Relaxed structures from a DFT study of Mo(PF3)3 adsorbed on Si-terminated tetragonal MoSi2(112)

They can include metastable forms and reference structures, such as a clean host or a free molecule. Learned potentials proposed many of the starting structures, and made any amorphous part.

A slab (F9Mo33P3Si80), relaxed in rev-vdW-DF2 with the first 64 atoms held:
125
Lattice="12.8556 0 0 -0.0108 12.8556 0 0 0 25" pbc="T T F"
Si 0.033 0.033 6
Si 6.461 0.033 6
Si 3.244 3.247 6
Si 9.672 3.247 6
Si 0.028 6.461 6
Si 6.456 6.461 6
Si 3.239 9.675 6
Si 9.667 9.675 6
Si 4.03 0.817 6.673
Si 10.458 0.817 6.673
Si 0.814 4.031 6.673
Si 7.242 4.031 6.673
Si 4.025 7.245 6.673
Si 10.453 7.245 6.673
Si 0.808 10.459 6.673
Si 7.236 10.459 6.673
Mo 1.63 1.631 7.321
Mo 8.058 1.631 7.321
Mo 4.841 4.845 7.321
Mo 11.269 4.845 7.321
Mo 1.624 8.059 7.321
Mo 8.052 8.059 7.321
Mo 4.836 11.273 7.321
Mo 11.263 11.273 7.321
Si 5.657 2.445 7.968
Si 12.085 2.445 7.968
Si 2.44 5.659 7.968
Si 8.868 5.659 7.968
Si 5.652 8.873 7.968
Si 12.079 8.873 7.968
Si 2.435 12.087 7.968
Si 8.863 12.087 7.968
Si 0.015 0.015 8.641
Si 6.443 0.015 8.641
Si 3.226 3.229 8.641
Si 9.654 3.229 8.641
Si 0.01 6.443 8.641
Si 6.438 6.443 8.641
Si 3.221 9.657 8.641
Si 9.649 9.657 8.641
Mo 4.042 0.829 9.289
Mo 10.47 0.829 9.289
Mo 0.826 4.043 9.289
Mo 7.253 4.043 9.289
Mo 4.037 7.257 9.289
Mo 10.465 7.257 9.289
Mo 0.82 10.471 9.289
Mo 7.248 10.471 9.289
Si 1.642 1.643 9.937
Si 8.069 1.643 9.937
Si 4.853 4.857 9.937
Si 11.281 4.857 9.937
Si 1.636 8.071 9.937
Si 8.064 8.071 9.937
Si 4.847 11.285 9.937
Si 11.275 11.285 9.937
Si 5.639 2.427 10.609
Si 12.066 2.427 10.609
Si 2.422 5.641 10.609
Si 8.85 5.641 10.609
Si 5.633 8.855 10.609
Si 12.061 8.855 10.609
Si 2.417 12.069 10.609
Si 8.845 12.069 10.609
Mo 0.028 0.021 11.261
Mo 6.451 0.025 11.262
Mo 3.227 3.236 11.283
Mo 9.666 3.239 11.286
Mo 0.017 6.45 11.26
Mo 6.448 6.452 11.261
Mo 3.236 9.668 11.255
Mo 9.657 9.66 11.284
Si 4.025 0.808 11.845
Si 10.457 0.827 11.831
Si 0.811 4.032 11.841
Si 7.224 4.053 11.827
Si 10.458 7.237 11.833
Si 4.025 7.251 11.845
Si 0.81 10.464 11.848
Si 7.23 10.455 11.847
Si 11.269 4.843 12.624
Si 1.626 1.625 12.731
Si 8.058 1.592 12.684
Si 1.664 8.074 12.709
Si 8.047 8.051 12.725
Si 4.838 11.27 12.733
Si 11.287 11.262 12.731
Si 4.86 4.841 12.752
Mo 5.611 2.394 13.168
Mo 12.046 2.424 13.18
Mo 2.404 5.639 13.15
Mo 8.856 5.614 13.181
Mo 5.618 8.825 13.174
Mo 12.059 8.836 13.154
Mo 2.391 12.046 13.178
Mo 8.816 12.045 13.172
Si 0.058 6.486 13.834
Si 0.071 0.006 13.873
Si 6.442 0.007 13.864
Si 3.23 3.222 13.883
Si 6.503 6.409 13.877
Si 3.275 9.63 13.866
Si 9.648 9.661 13.884
Si 9.734 3.222 13.957
Si 10.56 0.568 14.275
Si 3.987 0.74 14.327
Si 7.373 3.724 14.252
Si 0.81 4.003 14.317
Si 4.116 7.027 14.325
Si 10.407 7.242 14.295
Si 0.911 10.223 14.332
Si 7.177 10.396 14.331
Mo 11.335 4.9 15.39
F 1.196 6.613 16.676
F 0.218 2.199 16.75
P 11.758 3.086 16.831
P 9.516 5.321 16.811
F 8.686 6.675 16.776
F 10.73 1.869 16.928
F 8.255 4.344 16.909
P 12.509 6.281 16.864
F 12.025 7.783 17.058
F 11.829 3.344 18.387
F 9.797 5.348 18.369
F 12.607 5.93 18.4

A slab (F9Mo33P3Si80), relaxed in rev-vdW-DF2 with the first 64 atoms held:
125
Lattice="12.8556 0 0 -0.0108 12.8556 0 0 0 25" pbc="T T F"
Si 0.033 0.033 6
Si 6.461 0.033 6
Si 3.244 3.247 6
Si 9.672 3.247 6
Si 0.028 6.461 6
Si 6.456 6.461 6
Si 3.239 9.675 6
Si 9.667 9.675 6
Si 4.03 0.817 6.673
Si 10.458 0.817 6.673
Si 0.814 4.031 6.673
Si 7.242 4.031 6.673
Si 4.025 7.245 6.673
Si 10.453 7.245 6.673
Si 0.808 10.459 6.673
Si 7.236 10.459 6.673
Mo 1.63 1.631 7.321
Mo 8.058 1.631 7.321
Mo 4.841 4.845 7.321
Mo 11.269 4.845 7.321
Mo 1.624 8.059 7.321
Mo 8.052 8.059 7.321
Mo 4.836 11.273 7.321
Mo 11.263 11.273 7.321
Si 5.657 2.445 7.968
Si 12.085 2.445 7.968
Si 2.44 5.659 7.968
Si 8.868 5.659 7.968
Si 5.652 8.873 7.968
Si 12.079 8.873 7.968
Si 2.435 12.087 7.968
Si 8.863 12.087 7.968
Si 0.015 0.015 8.641
Si 6.443 0.015 8.641
Si 3.226 3.229 8.641
Si 9.654 3.229 8.641
Si 0.01 6.443 8.641
Si 6.438 6.443 8.641
Si 3.221 9.657 8.641
Si 9.649 9.657 8.641
Mo 4.042 0.829 9.289
Mo 10.47 0.829 9.289
Mo 0.826 4.043 9.289
Mo 7.253 4.043 9.289
Mo 4.037 7.257 9.289
Mo 10.465 7.257 9.289
Mo 0.82 10.471 9.289
Mo 7.248 10.471 9.289
Si 1.642 1.643 9.937
Si 8.069 1.643 9.937
Si 4.853 4.857 9.937
Si 11.281 4.857 9.937
Si 1.636 8.071 9.937
Si 8.064 8.071 9.937
Si 4.847 11.285 9.937
Si 11.275 11.285 9.937
Si 5.639 2.427 10.609
Si 12.066 2.427 10.609
Si 2.422 5.641 10.609
Si 8.85 5.641 10.609
Si 5.633 8.855 10.609
Si 12.061 8.855 10.609
Si 2.417 12.069 10.609
Si 8.845 12.069 10.609
Mo 0.029 0.028 11.256
Mo 6.452 0.018 11.282
Mo 3.236 3.238 11.262
Mo 9.668 3.235 11.258
Mo 0.011 6.449 11.285
Mo 6.448 6.453 11.288
Mo 3.232 9.666 11.263
Mo 9.657 9.662 11.259
Si 4.021 0.817 11.847
Si 10.459 0.822 11.845
Si 0.804 4.027 11.846
Si 7.242 4.039 11.834
Si 10.45 7.247 11.839
Si 4.008 7.267 11.829
Si 0.809 10.465 11.848
Si 7.241 10.452 11.835
Si 8.056 8.052 12.623
Si 1.638 1.621 12.731
Si 8.082 1.621 12.728
Si 4.843 4.805 12.679
Si 11.27 4.832 12.735
Si 4.836 11.258 12.718
Si 11.304 11.287 12.71
Si 1.646 8.056 12.755
Mo 12.045 8.855 13.149
Mo 5.611 2.402 13.173
Mo 12.039 2.404 13.176
Mo 2.396 5.608 13.169
Mo 8.825 5.632 13.176
Mo 5.645 8.834 13.186
Mo 2.401 12.039 13.175
Mo 8.84 12.046 13.155
Si 9.712 9.685 13.833
Si 6.465 0.006 13.88
Si 3.254 3.205 13.865
Si 9.705 3.213 13.867
Si 0.033 6.427 13.887
Si 3.292 9.624 13.882
Si 0.06 12.844 13.867
Si 6.523 6.436 13.964
Si 4.067 0.65 14.328
Si 10.562 0.583 14.323
Si 7.337 3.785 14.281
Si 0.864 3.853 14.321
Si 4.162 6.929 14.253
Si 10.497 7.152 14.306
Si 0.902 10.234 14.33
Si 7.258 10.404 14.306
Mo 8.156 8.081 15.391
F 10 10.727 16.642
F 9.684 5.242 16.694
P 8.47 6.254 16.837
F 4.984 7.842 16.805
P 6.376 8.627 16.824
P 9.567 9.214 16.867
F 5.748 10.086 16.901
F 7.336 5.154 17.039
F 11.03 8.649 17.129
F 8.69 6.548 18.376
F 6.6 8.459 18.381
F 9.17 9.388 18.387
